Relaxed structures: In0.375Ga0.625As/In0.25Al0.6875Ga0.0625As on In0.375Ga0.625As(001)

Each layer is strained to the substrate's lattice, and an alloy is one quasirandom cell.

Bulk In0.25Al0.6875Ga0.0625As, strained in its (001) plane (11 Al, 16 As, 1 Ga and 4 In atoms), relaxed in r2SCAN+rVV10:
32
Lattice="8.2222 0 0 0 8.2222 0 0 0 11.4341" pbc="T T T"
Al 4.127 4.128 0.697
In 8.202 4.126 0.695
Al 4.125 8.207 0.69
In 8.2 8.207 0.691
As 2.151 4.21 2.145
As 2.159 8.122 2.121
As 6.052 0.001 2.207
As 6.066 4.111 2.231
In 2.101 2.042 3.599
Al 6.118 2.041 3.599
Al 2.1 6.181 3.599
Al 6.121 6.181 3.599
As 0 6.265 4.918
As 8.124 1.959 5.002
As 4.21 2.057 5.135
As 4.11 6.167 5.052
Al 8.207 8.206 6.448
Al 4.126 4.126 6.46
In 8.206 4.13 6.453
Al 4.127 8.208 6.459
As 2.068 8.22 7.834
As 2.161 4.114 7.916
As 6.057 4.119 7.947
As 6.156 8.209 7.861
Ga 2.107 2.04 9.264
Al 6.123 2.037 9.266
Al 2.108 6.183 9.263
Al 6.124 6.181 9.266
As 0.001 2.056 10.549
As 8.219 6.165 10.518
As 4.118 2.045 10.743
As 4.127 6.178 10.717

A superlattice of the two layers (16 Al, 48 As, 16 Ga and 16 In atoms), relaxed in r2SCAN:
96
Lattice="8.2222 0 0 0 8.2222 0 0 0 34.6055" pbc="T T T"
Ga 4.125 4.169 0.703
Ga 8.202 4.178 0.655
Ga 4.129 8.155 0.724
In 8.205 8.162 0.711
As 2.045 4.207 2.037
As 6.173 4.229 2.075
As 2.16 8.122 2.164
As 6.061 8.104 2.205
In 2.092 2.095 3.581
In 6.13 2.096 3.588
Ga 2.088 6.122 3.58
Ga 6.135 6.122 3.626
As 0.011 6.158 4.933
As 0.002 2.047 5.096
As 4.101 6.056 5.05
As 4.109 2.165 5.213
In 0.004 4.146 6.602
Ga 4.108 4.149 6.615
In 0.004 8.172 6.605
In 4.108 8.184 6.606
As 2.156 4.128 8.094
As 6.067 4.13 8.09
As 2.055 8.216 8.208
As 6.169 8.215 8.203
Ga 2.087 2.096 9.516
Ga 6.137 2.096 9.515
Ga 2.085 6.137 9.512
Ga 6.138 6.138 9.512
As 0.001 6.065 10.822
As 0.003 2.171 10.861
As 4.111 6.165 10.907
As 4.11 2.058 10.95
Ga 0.004 4.146 12.326
Ga 4.109 4.14 12.301
In 0.006 8.206 12.314
Ga 4.109 8.192 12.307
As 2.077 4.195 13.699
As 6.147 4.187 13.683
As 2.169 8.138 13.783
As 6.057 8.144 13.766
In 2.124 2.079 15.24
In 6.102 2.079 15.232
Ga 2.115 6.142 15.204
Ga 6.113 6.142 15.165
As 8.206 6.16 16.467
As 8.221 2.058 16.706
As 4.139 6.135 16.68
As 4.116 2.076 16.922
Al 4.133 8.16 18.136
Al 4.134 4.168 18.208
In 8.194 4.183 18.172
In 8.192 8.146 18.158
As 2.143 4.241 19.624
As 2.165 8.085 19.571
As 6.074 4.136 19.724
As 6.047 8.192 19.672
In 2.101 2.033 21.023
Al 6.118 2.034 21.046
Al 2.102 6.186 21.091
Al 6.121 6.185 21.095
As 8.128 1.954 22.442
As 0.002 6.269 22.397
As 4.11 6.168 22.533
As 4.205 2.054 22.576
Al 4.124 4.117 23.916
In 8.207 4.121 23.908
Al 4.125 8.216 23.915
Al 8.208 8.214 23.903
As 2.066 -0.001 25.281
As 6.157 8.213 25.305
As 2.162 4.112 25.373
As 6.056 4.116 25.4
Ga 2.106 2.034 26.709
Al 6.125 2.032 26.708
Al 2.105 6.189 26.71
Al 6.124 6.188 26.709
As 0 2.051 27.985
As 8.216 6.17 27.966
As 4.119 2.028 28.176
As 4.127 6.196 28.16
Al 4.124 4.119 29.524
In 8.197 4.118 29.561
Al 4.124 8.215 29.594
In 8.198 8.215 29.571
As 2.168 4.193 30.972
As 2.144 8.14 31.02
As 6.067 0.016 31.108
As 6.039 4.095 31.06
Al 2.101 6.148 32.426
Al 6.119 6.149 32.426
In 2.102 2.073 32.493
Al 6.113 2.074 32.49
As 8.22 6.083 33.714
As 8.12 2.144 33.894
As 4.112 6.167 33.858
As 4.209 2.048 34.038
